Relaxed structures from a DFT study of these cases:
- the reaction O-H* + Mo(NMe2)4 → O-Mo(NMe2)3* + HNMe2 (Mo(NMe2)4 = tetrakis(dimethylamido)molybdenum) on amorphous SiO2 with 4.1 OH per nm²
- tetrakis(dimethylamido)molybdenum adsorbed on amorphous SiO2 with 4.1 OH per nm²

They can include metastable forms and reference structures, such as a clean host or a free molecule. Learned potentials proposed many of the starting structures, and made any amorphous part.

A slab (C8H36MoN4O60Si29), relaxed in r2SCAN+rVV10 with the first 34 atoms held:
138
Lattice="12.0481 0 0 -0.1842 12.0409 0 0 0 32.5" pbc="T T F"
H 6.495 8.504 6
H 1.397 2.37 6.221
H 5.891 4.253 6.189
H 11.44 11.547 6.236
O 0.269 11.59 6.618
O 0.771 2.226 6.933
O 8.161 3.645 7.092
H 10.634 4.226 7.212
Si 6.606 3.958 7.436
Si 6.571 8.685 7.449
Si 0.771 0.764 7.654
O 7.192 10.182 7.744
H 2.94 4.14 7.884
Si 9.444 3.98 8.027
O 5.941 2.668 8.148
O 7.549 7.546 8.092
O 5.076 8.57 8.086
O 2.237 0.405 8.21
O 6.488 5.182 8.481
O 9.145 0.083 8.704
O 11.695 0.874 8.784
O 9.067 5.368 8.81
O 3.884 10.753 8.875
O 9.703 2.679 8.951
Si 7.654 6.183 8.968
Si 7.948 10.878 9
Si 3.326 0.06 9.346
Si 10.2 1.178 9.301
Si 4.285 9.267 9.312
O 8.806 9.659 9.647
O 2.968 8.441 9.835
O 6.863 11.426 10.101
O 5.329 9.28 10.562
O 2.308 11.819 10.685
Si 3.007 4.281 9.33
O 2.979 5.875 9.479
O 4.472 1.163 9.661
Si 5.367 2.514 9.67
O 4.38 3.743 9.991
O 1.796 3.544 10.124
O 7.318 6.416 10.535
Si 2.835 7.024 10.573
O 6.536 2.617 10.806
O 10.358 1.096 10.903
Si 9.2 9.464 11.21
O 1.382 6.828 11.274
O 10.693 9.979 11.476
O 11.737 3.268 11.591
O 4.124 7.027 11.575
Si 1.307 3.304 11.653
O 9 7.952 11.712
Si 7.11 11.483 11.704
O 9.05 3.167 11.798
Si 10.459 2.343 11.944
Si 4.959 8.394 11.907
O 7.967 0.852 12.046
Si 7.612 2.426 12.011
Si 7.657 7.074 11.967
Si 2.009 0.277 12.143
O 8.175 10.346 12.097
O 1.955 1.914 12.225
O 0.337 11.773 12.384
O 6.402 7.982 12.494
O 1.744 4.6 12.566
Si 1.187 6.131 12.732
O 5.868 11.316 12.728
O 3.97 9.256 12.846
Si 11.41 10.567 12.8
O 7.951 6.036 13.163
O 2.774 11.629 13.271
O 10.721 1.795 13.432
O 11.751 6.093 13.39
O 0.21 9.313 13.373
O 7.108 2.752 13.514
O 1.975 7.192 13.696
O 10.301 11.204 13.814
Si 3.373 10.275 13.952
Si 1.168 8.459 14.365
Si 5.96 11.267 14.377
Si 10.291 0.649 14.5
H 0.72 3.542 14.506
H 8.016 10.374 14.465
Si 8.291 6.415 14.72
O 9.744 7.155 14.741
O 8.748 0.989 14.856
Si 7.363 1.86 14.873
H 2.349 2.978 14.945
Si 11.235 6.562 14.889
O 2.281 9.506 14.88
O 7.142 10.256 14.859
O 4.577 10.667 14.939
O 6.222 0.718 14.958
H 7.044 8.254 15.154
C 1.322 3.102 15.305
O 7.157 7.325 15.401
O 0.183 7.746 15.439
H 0.902 2.109 15.493
O 8.442 5.044 15.592
H 2.23 5.624 15.669
O 11.235 0.607 15.785
H 9.367 4.899 15.874
O 11.165 5.318 15.911
H 7.552 3.702 16.056
O 7.219 2.786 16.171
H -0.057 4.776 16.22
H 3.257 0.421 16.48
N 1.272 3.929 16.519
H 3.324 4.496 16.472
C 2.326 4.948 16.526
H 11.211 1.187 16.608
H 1.538 0.158 16.862
C 2.521 0.363 17.292
H 2.255 5.546 17.436
H 9.252 2.316 17.627
H 10.34 3.709 17.662
H 4.549 2.023 17.762
H 2.618 11.553 17.926
N 2.492 1.597 18.068
N 11.27 1.877 18.135
Mo 0.988 2.778 18.114
C 10.103 2.762 18.156
H 10.195 0.104 18.538
C 3.816 1.945 18.574
H 11.922 0.043 18.92
C 11.038 0.681 18.94
H 0.162 5.446 18.989
H 3.777 2.899 19.103
H 9.783 2.982 19.183
H 4.176 1.177 19.27
N 1.081 3.732 19.777
C 0.53 5.067 19.945
H 10.804 0.934 19.982
H 1.294 5.764 20.313
H 11.748 5.077 20.664
H 1.878 2.141 20.887
C 1.501 3.152 21.044
H 2.3 3.751 21.5
H 0.672 3.109 21.764

A slab (C8H36MoN4O60Si29), relaxed in r2SCAN+rVV10 with the first 34 atoms held:
138
Lattice="12.0481 0 0 -0.1842 12.0409 0 0 0 32.5" pbc="T T F"
H 6.495 8.504 6
H 1.397 2.37 6.221
H 5.891 4.253 6.189
H 11.44 11.547 6.236
O 0.269 11.59 6.618
O 0.771 2.226 6.933
O 8.161 3.645 7.092
H 10.634 4.226 7.212
Si 6.606 3.958 7.436
Si 6.571 8.685 7.449
Si 0.771 0.764 7.654
O 7.192 10.182 7.744
H 2.94 4.14 7.884
Si 9.444 3.98 8.027
O 5.941 2.668 8.148
O 7.549 7.546 8.092
O 5.076 8.57 8.086
O 2.237 0.405 8.21
O 6.488 5.182 8.481
O 9.145 0.083 8.704
O 11.695 0.874 8.784
O 9.067 5.368 8.81
O 3.884 10.753 8.875
O 9.703 2.679 8.951
Si 7.654 6.183 8.968
Si 7.948 10.878 9
Si 3.326 0.06 9.346
Si 10.2 1.178 9.301
Si 4.285 9.267 9.312
O 8.806 9.659 9.647
O 2.968 8.441 9.835
O 6.863 11.426 10.101
O 5.329 9.28 10.562
O 2.308 11.819 10.685
Si 3.01 4.296 9.329
O 3.006 5.892 9.466
O 4.471 1.165 9.662
Si 5.365 2.518 9.672
O 4.378 3.747 9.988
O 1.797 3.595 10.148
O 7.321 6.409 10.539
Si 2.848 7.023 10.576
O 6.521 2.638 10.819
O 10.363 1.098 10.9
Si 9.192 9.47 11.216
O 1.406 6.798 11.288
O 10.684 9.973 11.5
O 11.719 3.29 11.553
O 4.13 7.033 11.584
Si 1.285 3.312 11.66
O 8.996 7.955 11.709
Si 7.115 11.501 11.705
O 9.048 3.19 11.771
Si 10.451 2.363 11.915
Si 4.961 8.403 11.911
O 7.99 0.871 11.989
Si 7.618 2.437 12.003
Si 7.653 7.08 11.967
Si 1.999 0.279 12.135
O 8.177 10.363 12.104
O 1.922 1.909 12.2
O 0.329 11.767 12.353
O 6.406 8 12.485
O 1.684 4.571 12.638
Si 1.177 6.121 12.748
O 5.88 11.379 12.746
Si 11.446 10.545 12.802
O 3.981 9.27 12.854
O 7.931 6.07 13.192
O 0.27 9.292 13.338
O 2.748 11.622 13.269
O 10.724 1.811 13.401
O 11.714 6.154 13.351
O 7.161 2.733 13.526
H 4.252 2.361 13.623
H 5.335 4.558 13.693
O 1.98 7.15 13.733
O 10.411 11.182 13.895
Si 3.372 10.286 13.956
Si 1.192 8.441 14.37
Si 5.955 11.324 14.399
Si 10.31 0.664 14.454
H 2.85 3.06 14.458
C 3.833 2.589 14.617
H 3.981 5.275 14.58
H 8.02 10.508 14.605
O 8.73 0.812 14.73
C 4.924 4.711 14.701
Si 8.218 6.543 14.739
O 9.7 7.24 14.731
Si 11.178 6.627 14.832
Si 7.445 1.841 14.878
O 2.3 9.49 14.89
O 7.12 10.285 14.874
O 4.568 10.715 14.936
O 6.25 0.755 15.021
H 3.682 1.636 15.13
H 7.05 8.474 15.074
H 5.619 5.339 15.259
O 7.108 7.536 15.327
N 4.732 3.438 15.37
O 0.156 7.761 15.424
O 8.26 5.252 15.721
O 11.223 0.95 15.761
O 11.038 5.349 15.829
H 11.781 4.77 16.026
H 9.162 4.988 15.965
H 7.561 3.685 16.097
O 7.727 2.728 16.174
H 1.895 4.742 16.491
H 11.078 0.426 16.55
H 4.158 6.1 17.023
H 0.665 3.674 17.229
H 3.95 11.849 17.163
Mo 4.402 3.452 17.338
C 1.535 4.326 17.44
H 5.736 6.792 17.382
H 2.848 0.976 17.535
H 6.429 0.332 17.732
C 4.931 6.178 17.801
C 3.814 0.59 17.863
N 4.799 1.665 17.932
N 2.587 3.559 18.064
H 1.173 5.154 18.07
N 5.405 4.853 18.181
C 6.081 1.151 18.378
H 6.83 1.939 18.356
H 4.485 6.705 18.655
H 3.681 0.116 18.846
H 7.173 5.434 19.152
H 1.28 2.387 19.251
H 6.002 0.751 19.399
C 2.158 3.043 19.354
C 6.251 4.873 19.353
H 6.521 3.855 19.631
H 2.962 2.468 19.813
H 1.877 3.853 20.042
H 5.752 5.354 20.207

A slab (C8H36MoN4O60Si29), relaxed in r2SCAN+rVV10 with the first 34 atoms held:
138
Lattice="12.0481 0 0 -0.1842 12.0409 0 0 0 32.5" pbc="T T F"
H 6.495 8.504 6
H 1.397 2.37 6.221
H 5.891 4.253 6.189
H 11.44 11.547 6.236
O 0.269 11.59 6.618
O 0.771 2.226 6.933
O 8.161 3.645 7.092
H 10.634 4.226 7.212
Si 6.606 3.958 7.436
Si 6.571 8.685 7.449
Si 0.771 0.764 7.654
O 7.192 10.182 7.744
H 2.94 4.14 7.884
Si 9.444 3.98 8.027
O 5.941 2.668 8.148
O 7.549 7.546 8.092
O 5.076 8.57 8.086
O 2.237 0.405 8.21
O 6.488 5.182 8.481
O 9.145 0.083 8.704
O 11.695 0.874 8.784
O 9.067 5.368 8.81
O 3.884 10.753 8.875
O 9.703 2.679 8.951
Si 7.654 6.183 8.968
Si 7.948 10.878 9
Si 3.326 0.06 9.346
Si 10.2 1.178 9.301
Si 4.285 9.267 9.312
O 8.806 9.659 9.647
O 2.968 8.441 9.835
O 6.863 11.426 10.101
O 5.329 9.28 10.562
O 2.308 11.819 10.685
Si 3.015 4.302 9.325
O 3.046 5.898 9.447
O 4.475 1.159 9.662
Si 5.364 2.513 9.667
O 4.37 3.734 9.994
O 1.784 3.626 10.137
O 7.314 6.423 10.532
Si 2.861 7.017 10.565
O 6.531 2.631 10.799
O 10.352 1.098 10.904
Si 9.188 9.477 11.221
O 1.415 6.777 11.252
O 10.665 10.022 11.518
O 11.727 3.263 11.57
O 4.138 7.03 11.58
Si 1.293 3.324 11.652
O 8.998 7.96 11.707
Si 7.101 11.496 11.707
O 9.043 3.179 11.796
Si 10.448 2.352 11.935
Si 4.967 8.4 11.911
O 7.969 0.866 12.017
Si 7.605 2.435 12.002
Si 7.659 7.078 11.964
Si 2.002 0.287 12.129
O 8.159 10.355 12.111
O 1.968 1.924 12.17
O 0.322 11.811 12.383
O 6.41 7.994 12.499
O 1.689 4.578 12.637
Si 1.161 6.132 12.724
O 5.862 11.36 12.744
Si 11.418 10.592 12.828
O 3.982 9.265 12.853
O 7.936 6.029 13.152
O 11.7 6.197 13.289
O 2.746 11.624 13.266
O 10.713 1.815 13.431
O 0.239 9.339 13.359
O 7.089 2.749 13.504
O 1.967 7.177 13.695
Si 3.355 10.273 13.95
O 10.382 11.236 13.919
H 0.99 2.01 14.397
Si 1.153 8.441 14.359
Si 5.928 11.305 14.395
Si 10.27 0.701 14.52
H 7.976 10.406 14.544
Si 8.297 6.412 14.708
O 9.709 7.225 14.685
O 8.691 0.916 14.774
H 2.497 2.862 14.774
Si 11.187 6.551 14.833
Si 7.359 1.863 14.864
O 2.277 9.484 14.881
O 7.087 10.278 14.895
O 4.539 10.707 14.945
O 6.179 0.759 14.99
C 1.487 2.642 15.138
H 0.9 3.568 15.188
H 6.988 8.19 15.16
O 7.127 7.267 15.415
O 0.147 7.739 15.415
O 8.532 5.05 15.569
H 9.522 4.932 15.708
O 11.141 5.252 15.729
H 3.488 5.3 15.792
H 1.977 0.014 15.868
O 11.004 0.886 15.939
H 7.705 3.711 16
H 3.393 1.06 16.06
H 11.895 1.258 16.109
O 7.323 2.812 16.151
H 1.83 5.655 16.334
N 1.515 1.988 16.444
C 2.403 0.827 16.468
C 2.858 5.49 16.669
H 11.507 4.779 17.045
H 4.884 3.787 17.12
H 3.21 6.42 17.133
H 2.515 0.462 17.49
H 10.434 2.702 17.592
N 2.908 4.387 17.623
Mo 1.385 3.269 17.897
C 4.277 4.045 17.996
N 11.653 4.365 18.055
H 9.551 4.118 18.186
C 10.462 3.526 18.308
H 4.76 4.895 18.492
H 4.281 3.195 18.681
H 0.506 6.148 18.707
H 10.789 6.108 18.886
H 0.378 0.781 18.997
C 11.706 5.517 18.972
H 10.492 3.126 19.324
N 1.511 2.441 19.608
C 0.893 1.152 19.886
H 11.812 5.178 20.005
H 1.649 0.412 20.176
H 2.573 3.99 20.538
H 0.166 1.225 20.705
C 2.135 3.023 20.787
H 2.931 2.369 21.165
H 1.409 3.161 21.598

A slab (C8H36MoN4O60Si29), relaxed in r2SCAN+rVV10 with the first 34 atoms held:
138
Lattice="12.0481 0 0 -0.1842 12.0409 0 0 0 32.5" pbc="T T F"
H 6.495 8.504 6
H 1.397 2.37 6.221
H 5.891 4.253 6.189
H 11.44 11.547 6.236
O 0.269 11.59 6.618
O 0.771 2.226 6.933
O 8.161 3.645 7.092
H 10.634 4.226 7.212
Si 6.606 3.958 7.436
Si 6.571 8.685 7.449
Si 0.771 0.764 7.654
O 7.192 10.182 7.744
H 2.94 4.14 7.884
Si 9.444 3.98 8.027
O 5.941 2.668 8.148
O 7.549 7.546 8.092
O 5.076 8.57 8.086
O 2.237 0.405 8.21
O 6.488 5.182 8.481
O 9.145 0.083 8.704
O 11.695 0.874 8.784
O 9.067 5.368 8.81
O 3.884 10.753 8.875
O 9.703 2.679 8.951
Si 7.654 6.183 8.968
Si 7.948 10.878 9
Si 3.326 0.06 9.346
Si 10.2 1.178 9.301
Si 4.285 9.267 9.312
O 8.806 9.659 9.647
O 2.968 8.441 9.835
O 6.863 11.426 10.101
O 5.329 9.28 10.562
O 2.308 11.819 10.685
Si 2.971 4.28 9.348
O 2.837 5.861 9.572
O 4.46 1.177 9.66
Si 5.349 2.531 9.664
O 4.376 3.775 9.972
O 1.806 3.48 10.15
O 7.289 6.418 10.525
Si 2.851 7.047 10.64
O 6.514 2.632 10.808
O 10.33 1.065 10.899
Si 9.216 9.443 11.222
O 11.683 3.275 11.518
O 1.498 6.983 11.516
O 4.203 7.005 11.55
O 10.712 9.888 11.616
Si 1.249 3.288 11.664
O 8.978 7.927 11.704
Si 7.117 11.474 11.698
O 9.032 3.152 11.807
Si 10.45 2.324 11.918
Si 4.982 8.399 11.892
Si 7.575 2.431 12.016
Si 7.617 7.08 11.955
O 7.924 0.861 12.074
O 8.215 10.372 12.086
Si 2.008 0.228 12.165
O 1.8 1.852 12.236
O 6.429 8.063 12.483
O 1.661 4.586 12.589
O 0.466 11.491 12.569
O 5.872 11.269 12.703
Si 1.052 6.107 12.812
O 3.948 9.238 12.784
O 11.509 5.999 12.978
Si 11.371 10.434 12.997
O 7.761 6.024 13.161
O 2.948 11.734 13.21
O 10.783 1.724 13.363
O 7.108 2.814 13.521
H 9.344 4.235 13.483
O -0.12 9.138 13.812
Si 3.431 10.324 13.855
O 10.265 11.208 13.927
O 1.593 7.032 14.09
H 3.393 3.492 14.231
O 9.916 4.277 14.263
Si 5.986 11.285 14.35
Si 10.77 5.68 14.423
Si 10.294 0.696 14.5
H 8.127 10.605 14.514
O 9.658 6.866 14.648
H 1.203 2.698 14.705
Si 8.078 6.52 14.717
Si 1.094 8.498 14.688
O 2.25 9.613 14.661
O 8.758 1.06 14.843
O 7.247 10.384 14.848
O 6.213 0.752 14.879
Si 7.356 1.894 14.867
O 4.634 10.608 14.893
H 7.228 8.656 14.988
H 4.136 4.761 15.215
C 3.48 3.891 15.25
O 7.189 7.723 15.257
O 11.756 5.589 15.625
H 3.847 7.913 15.635
C 1.292 3.095 15.727
H 8.514 4.653 15.673
O 11.241 0.734 15.805
N 2.173 4.239 15.786
O 7.788 5.293 15.751
H 3.96 3.113 15.861
H 5.179 6.781 15.889
H 0.297 3.385 16.065
H 7.009 3.704 16.137
H 10.718 7.857 16.133
H 11.414 1.582 16.223
O 7.235 2.763 16.203
H 1.677 2.275 16.353
C 4.361 7.312 16.385
N 0.752 8.246 16.382
Mo 1.616 5.99 16.484
C 11.384 8.37 16.813
H 11.101 9.428 16.867
N 3.448 6.384 17.018
H 4.84 7.989 17.108
H 2.616 9.008 17.096
H 1.259 10.151 17.205
C 1.555 9.101 17.297
H 5.041 5.052 17.446
H 11.374 4.567 17.659
H 11.287 7.923 17.803
C 4.204 5.552 17.951
N 0.95 5.734 18.277
H 1.358 8.774 18.317
H 3.558 4.794 18.392
C 11.871 4.866 18.578
H 4.644 6.16 18.754
H 0.157 3.973 19.124
H 11.139 5.381 19.215
H 2.347 6.933 19.293
C 1.462 6.335 19.499
H 0.704 6.974 19.974
H 1.727 5.558 20.23

A slab (C8H36MoN4O60Si29), relaxed in r2SCAN+rVV10 with the first 34 atoms held:
138
Lattice="12.0481 0 0 -0.1842 12.0409 0 0 0 32.5" pbc="T T F"
H 6.495 8.504 6
H 1.397 2.37 6.221
H 5.891 4.253 6.189
H 11.44 11.547 6.236
O 0.269 11.59 6.618
O 0.771 2.226 6.933
O 8.161 3.645 7.092
H 10.634 4.226 7.212
Si 6.606 3.958 7.436
Si 6.571 8.685 7.449
Si 0.771 0.764 7.654
O 7.192 10.182 7.744
H 2.94 4.14 7.884
Si 9.444 3.98 8.027
O 5.941 2.668 8.148
O 7.549 7.546 8.092
O 5.076 8.57 8.086
O 2.237 0.405 8.21
O 6.488 5.182 8.481
O 9.145 0.083 8.704
O 11.695 0.874 8.784
O 9.067 5.368 8.81
O 3.884 10.753 8.875
O 9.703 2.679 8.951
Si 7.654 6.183 8.968
Si 7.948 10.878 9
Si 3.326 0.06 9.346
Si 10.2 1.178 9.301
Si 4.285 9.267 9.312
O 8.806 9.659 9.647
O 2.968 8.441 9.835
O 6.863 11.426 10.101
O 5.329 9.28 10.562
O 2.308 11.819 10.685
Si 3.015 4.297 9.33
O 3.007 5.892 9.466
O 4.471 1.165 9.661
Si 5.366 2.515 9.67
O 4.385 3.748 9.988
O 1.805 3.594 10.153
O 7.317 6.418 10.536
Si 2.847 7.023 10.577
O 6.528 2.621 10.812
O 10.356 1.093 10.901
Si 9.201 9.468 11.213
O 1.406 6.794 11.29
O 11.726 3.282 11.548
O 10.69 9.987 11.489
O 4.131 7.032 11.583
Si 1.293 3.315 11.666
O 8.999 7.955 11.711
Si 7.114 11.487 11.704
O 9.046 3.179 11.771
Si 10.455 2.361 11.914
Si 4.958 8.406 11.912
O 7.974 0.858 12.031
Si 7.616 2.429 12.005
Si 7.649 7.085 11.965
Si 2.017 0.286 12.142
O 8.187 10.359 12.102
O 1.943 1.919 12.213
O 0.348 11.771 12.375
O 6.404 8.004 12.491
O 1.686 4.575 12.643
O 5.876 11.322 12.733
Si 1.178 6.125 12.756
O 3.966 9.267 12.847
Si 11.439 10.558 12.801
O 7.921 6.058 13.177
O 0.237 9.292 13.344
O 2.787 11.646 13.267
O 10.73 1.818 13.401
O 11.717 6.148 13.367
O 7.151 2.745 13.522
O 1.972 7.173 13.728
O 10.382 11.203 13.87
H 4.109 5.241 14
Si 3.378 10.293 13.953
Si 1.183 8.462 14.369
Si 5.97 11.273 14.384
Si 10.336 0.671 14.47
H 5.618 4.48 14.505
H 2.801 3.147 14.589
H 8.044 10.435 14.556
Si 8.238 6.492 14.725
O 9.707 7.206 14.719
O 8.786 0.937 14.825
Si 11.198 6.633 14.849
Si 7.423 1.843 14.873
H 4.379 2.428 14.935
C 4.746 5.038 14.873
O 2.28 9.525 14.872
O 7.148 10.254 14.865
O 4.586 10.678 14.939
O 6.268 0.718 14.965
H 7.07 8.396 15.139
H 5.085 5.994 15.275
C 3.558 3.009 15.374
O 7.136 7.456 15.373
O 0.16 7.778 15.435
O 8.346 5.145 15.635
O 11.297 0.744 15.767
N 4.011 4.295 15.888
O 11.117 5.365 15.873
H 7.539 3.716 16.041
H 9.235 5.003 15.997
H 3.098 7.028 16.145
H 3.116 2.414 16.176
O 7.363 2.763 16.173
H 11.274 1.529 16.317
H 11.852 5.179 16.468
H 4.139 8.34 16.725
H 1.311 3.959 16.807
C 3.421 7.568 17.037
H 2.554 8.087 17.471
Mo 4.035 4.721 17.781
C 1.149 3.867 17.886
N 4.033 6.643 17.972
H 0.664 2.893 18.07
H 0.432 4.637 18.232
H 7.667 4.11 18.338
H 6.812 5.669 18.337
H 6.405 2.062 18.564
N 2.419 3.958 18.572
N 5.581 4.008 18.705
C 6.862 4.687 18.811
H 4.697 2.139 19.049
H 5.224 8.075 18.961
C 5.668 2.627 19.149
C 4.458 7.319 19.187
H 3.624 7.835 19.683
H 7.14 4.829 19.866
H 4.887 6.6 19.887
C 2.251 3.788 20.007
H 5.966 2.576 20.207
H 1.827 2.801 20.239
H 1.579 4.543 20.44
H 3.219 3.864 20.504

A slab (C8H36MoN4O60Si29), relaxed in r2SCAN+rVV10 with the first 34 atoms held:
138
Lattice="12.0481 0 0 -0.1842 12.0409 0 0 0 32.5" pbc="T T F"
H 6.495 8.504 6
H 1.397 2.37 6.221
H 5.891 4.253 6.189
H 11.44 11.547 6.236
O 0.269 11.59 6.618
O 0.771 2.226 6.933
O 8.161 3.645 7.092
H 10.634 4.226 7.212
Si 6.606 3.958 7.436
Si 6.571 8.685 7.449
Si 0.771 0.764 7.654
O 7.192 10.182 7.744
H 2.94 4.14 7.884
Si 9.444 3.98 8.027
O 5.941 2.668 8.148
O 7.549 7.546 8.092
O 5.076 8.57 8.086
O 2.237 0.405 8.21
O 6.488 5.182 8.481
O 9.145 0.083 8.704
O 11.695 0.874 8.784
O 9.067 5.368 8.81
O 3.884 10.753 8.875
O 9.703 2.679 8.951
Si 7.654 6.183 8.968
Si 7.948 10.878 9
Si 3.326 0.06 9.346
Si 10.2 1.178 9.301
Si 4.285 9.267 9.312
O 8.806 9.659 9.647
O 2.968 8.441 9.835
O 6.863 11.426 10.101
O 5.329 9.28 10.562
O 2.308 11.819 10.685
Si 3.006 4.288 9.33
O 2.984 5.883 9.477
O 4.472 1.165 9.661
Si 5.365 2.517 9.671
O 4.379 3.747 9.988
O 1.796 3.565 10.136
O 7.314 6.418 10.534
Si 2.842 7.025 10.578
O 6.528 2.629 10.812
O 10.35 1.09 10.902
Si 9.202 9.466 11.212
O 1.397 6.821 11.291
O 10.697 9.969 11.487
O 11.724 3.27 11.561
O 4.13 7.029 11.578
Si 1.292 3.303 11.656
O 8.995 7.955 11.712
Si 7.112 11.486 11.705
O 9.046 3.172 11.793
Si 10.452 2.348 11.928
Si 4.958 8.402 11.91
O 7.96 0.861 12.037
Si 7.607 2.434 12.014
Si 7.649 7.081 11.962
Si 2.012 0.279 12.143
O 8.191 10.363 12.099
O 1.943 1.912 12.214
O 0.342 11.764 12.374
O 6.403 7.997 12.491
O 1.697 4.585 12.601
Si 1.179 6.127 12.746
O 5.874 11.313 12.732
O 3.965 9.26 12.847
Si 11.438 10.546 12.8
O 7.93 6.043 13.163
O 2.773 11.629 13.272
O 10.734 1.797 13.413
O 11.721 6.136 13.363
O 0.244 9.29 13.355
O 7.126 2.755 13.527
O 1.975 7.159 13.733
O 10.362 11.183 13.854
Si 3.375 10.28 13.958
H 3.654 3.948 14.107
Si 1.188 8.448 14.374
Si 5.965 11.269 14.384
Si 10.31 0.644 14.467
H 3.972 2.257 14.536
H 8.03 10.408 14.534
Si 8.251 6.46 14.713
O 9.714 7.187 14.72
O 8.76 0.934 14.803
H 1.169 3.461 14.794
Si 11.207 6.616 14.848
Si 7.4 1.843 14.872
C 3.901 3.278 14.94
O 2.291 9.5 14.887
O 7.139 10.247 14.866
O 4.58 10.675 14.941
O 6.246 0.718 14.961
H 7.045 8.337 15.136
H 1.672 1.822 15.235
H 4.881 3.562 15.326
O 7.13 7.399 15.367
O 0.166 7.76 15.439
C 1.618 2.86 15.597
O 8.382 5.106 15.612
O 11.237 0.671 15.788
O 11.133 5.342 15.867
N 2.915 3.372 16.005
H 9.281 4.966 15.954
H 7.571 3.695 16.058
O 7.351 2.751 16.186
H 11.228 1.447 16.351
H 0.937 2.881 16.455
H 11.87 5.176 16.465
H 4.703 5.74 16.679
H 6.373 5.572 17.239
H 4.827 0.073 17.419
H 1.551 5.605 17.379
C 5.327 5.608 17.566
H 5.692 1.549 17.891
Mo 3.365 3.372 17.896
H 2.266 11.904 17.918
C 4.92 0.841 18.198
H 5.221 6.5 18.201
N 4.96 4.391 18.266
N 3.66 1.535 18.422
C 1.267 5.409 18.42
H 0.167 5.374 18.504
C 2.583 0.606 18.718
H 1.643 1.148 18.847
N 1.87 4.169 18.87
H 1.589 6.282 19.008
H 5.254 0.341 19.118
H 6.84 4.034 19.146
C 5.79 4.175 19.439
H 2.785 0.053 19.646
H 5.466 3.278 19.97
H 5.752 5.026 20.134
C 1.598 3.938 20.279
H 0.519 3.828 20.461
H 2.091 3.021 20.605
H 1.951 4.766 20.912

A slab (C6H29MoN3O60Si29), relaxed in r2SCAN+rVV10 with the first 34 atoms held:
128
Lattice="12.0481 0 0 -0.1842 12.0409 0 0 0 32.5" pbc="T T F"
H 6.495 8.504 6
H 1.397 2.37 6.221
H 5.891 4.253 6.189
H 11.44 11.547 6.236
O 0.269 11.59 6.618
O 0.771 2.226 6.933
O 8.161 3.645 7.092
H 10.634 4.226 7.212
Si 6.606 3.958 7.436
Si 6.571 8.685 7.449
Si 0.771 0.764 7.654
O 7.192 10.182 7.744
H 2.94 4.14 7.884
Si 9.444 3.98 8.027
O 5.941 2.668 8.148
O 7.549 7.546 8.092
O 5.076 8.57 8.086
O 2.237 0.405 8.21
O 6.488 5.182 8.481
O 9.145 0.083 8.704
O 11.695 0.874 8.784
O 9.067 5.368 8.81
O 3.884 10.753 8.875
O 9.703 2.679 8.951
Si 7.654 6.183 8.968
Si 7.948 10.878 9
Si 3.326 0.06 9.346
Si 10.2 1.178 9.301
Si 4.285 9.267 9.312
O 8.806 9.659 9.647
O 2.968 8.441 9.835
O 6.863 11.426 10.101
O 5.329 9.28 10.562
O 2.308 11.819 10.685
Si 3.022 4.299 9.326
O 3.062 5.895 9.443
O 4.472 1.158 9.656
Si 5.363 2.508 9.664
O 4.378 3.733 9.995
O 1.796 3.626 10.147
O 7.302 6.46 10.516
Si 2.871 7.016 10.557
O 6.529 2.605 10.792
O 10.342 1.098 10.903
O 1.416 6.775 11.229
Si 9.176 9.477 11.223
O 11.71 3.292 11.527
O 10.65 10.019 11.518
O 4.134 7.034 11.587
Si 1.276 3.324 11.652
O 8.997 7.963 11.742
Si 7.086 11.499 11.709
O 9.023 3.178 11.752
Si 10.437 2.373 11.911
Si 4.973 8.401 11.921
Si 7.596 2.435 12.003
Si 7.663 7.068 11.96
Si 1.984 0.286 12.13
O 7.957 0.861 12.067
O 8.133 10.344 12.105
O 1.933 1.924 12.189
O 0.301 11.812 12.358
O 6.4 7.938 12.532
O 1.67 4.581 12.64
Si 1.154 6.136 12.695
O 5.833 11.349 12.721
Si 11.379 10.625 12.828
O 3.993 9.26 12.874
O 7.976 5.91 13.028
O 11.672 6.208 13.231
O 2.723 11.615 13.264
O 10.728 1.854 13.4
O 0.189 9.374 13.394
O 7.063 2.801 13.486
O 1.919 7.189 13.687
O 10.303 11.28 13.87
Si 3.358 10.285 13.961
H 2.887 2.755 14.386
Si 1.125 8.468 14.356
H 7.95 10.337 14.403
Si 5.938 11.327 14.379
Si 10.291 0.752 14.502
Si 8.567 5.635 14.505
O 9.233 4.164 14.626
Si 11.295 6.458 14.819
O 6.223 0.788 14.931
O 8.758 1.105 14.882
Si 7.356 1.945 14.868
H 3.647 4.951 14.888
O 9.701 6.748 14.879
O 2.275 9.478 14.877
O 7.113 10.339 14.879
O 4.54 10.748 14.942
H 10.138 4.159 14.986
C 2.634 2.563 15.433
O 0.094 7.743 15.393
H 1.754 1.919 15.469
H 6.623 6.271 15.454
O 11.63 5.1 15.614
O 7.345 5.653 15.588
O 11.276 0.79 15.77
H 3.482 2.032 15.885
C 3.491 4.746 15.954
N 2.379 3.815 16.143
H 7.214 3.818 16.074
O 7.129 2.86 16.171
H 11.469 1.602 16.291
H 4.421 4.316 16.35
H 3.287 5.689 16.465
Mo 0.741 4.288 16.982
N 12 2.664 17.727
H 1.662 1.455 17.878
H 10.19 3.73 17.928
H 10.04 1.995 18.181
H 0.15 0.642 18.313
C 0.701 1.588 18.373
C 10.693 2.858 18.36
N 1.299 5.324 18.495
H 3.243 4.558 18.705
H 11.428 6.166 18.663
C 2.562 5.238 19.214
C 0.344 6.183 19.18
H 0.692 7.223 19.188
H 3.037 6.225 19.281
H 0.878 1.812 19.433
H 10.781 3.003 19.444
H 2.41 4.876 20.239
H 0.189 5.87 20.221
